Relaxed structures: Ag6TeO6

In Ag6TeO6, every O atom was replaced by S or Se. Each began in the structure of Ag6TeO6, and the atoms and the lattice relaxed within its symmetry.

Ag6TeO6 (R-3), relaxed in HSE06 (doubtful: it relaxed to a cell whose proportions differ from the given one's by over 8%):
{"group": "R-3", "cell": {"a": 9.992, "c": 6.763}, "sites": [["Ag", "18f", 0.0613, 0.5834, 0.3096], ["O", "18f", 0.0892, 0.1807, 0.1699], ["Te", "3a", 0, 0, 0]]}

Ag6TeS6 (R-3m), relaxed in PBEsol:
{"group": "R-3m", "cell": {"a": 11.427, "c": 6.978}, "sites": [["Ag", "18h", 0.0765, 0.5382, 0.3028], ["S", "18h", 0.1028, 0.2055, 0.2188], ["Te", "3a", 0, 0, 0]]}

Ag6TeS6 (R-3m), relaxed in HISS:
{"group": "R-3m", "cell": {"a": 11.547, "c": 7.177}, "sites": [["Ag", "18h", 0.0763, 0.5381, 0.3044], ["S", "18h", 0.0995, 0.1989, 0.2051], ["Te", "3a", 0, 0, 0]]}

Ag6TeS6 (R-3m), relaxed in HSE06:
{"group": "R-3m", "cell": {"a": 11.557, "c": 7.206}, "sites": [["Ag", "18h", 0.0767, 0.5383, 0.3042], ["S", "18h", 0.1004, 0.2007, 0.2074], ["Te", "3a", 0, 0, 0]]}

Ag6TeSe6 (R-3m), relaxed in PBEsol:
{"group": "R-3m", "cell": {"a": 11.999, "c": 7.312}, "sites": [["Ag", "18h", 0.0911, 0.5455, 0.2831], ["Se", "18h", 0.1047, 0.2094, 0.2212], ["Te", "3a", 0, 0, 0]]}

Ag6TeSe6 (R-3m), relaxed in HISS:
{"group": "R-3m", "cell": {"a": 12.132, "c": 7.358}, "sites": [["Ag", "18h", 0.0818, 0.5409, 0.2957], ["Se", "18h", 0.1018, 0.2036, 0.2152], ["Te", "3a", 0, 0, 0]]}

Ag6TeSe6 (R-3m), relaxed in HSE06:
{"group": "R-3m", "cell": {"a": 12.159, "c": 7.383}, "sites": [["Ag", "18h", 0.0836, 0.5418, 0.2938], ["Se", "18h", 0.1029, 0.2057, 0.2176], ["Te", "3a", 0, 0, 0]]}
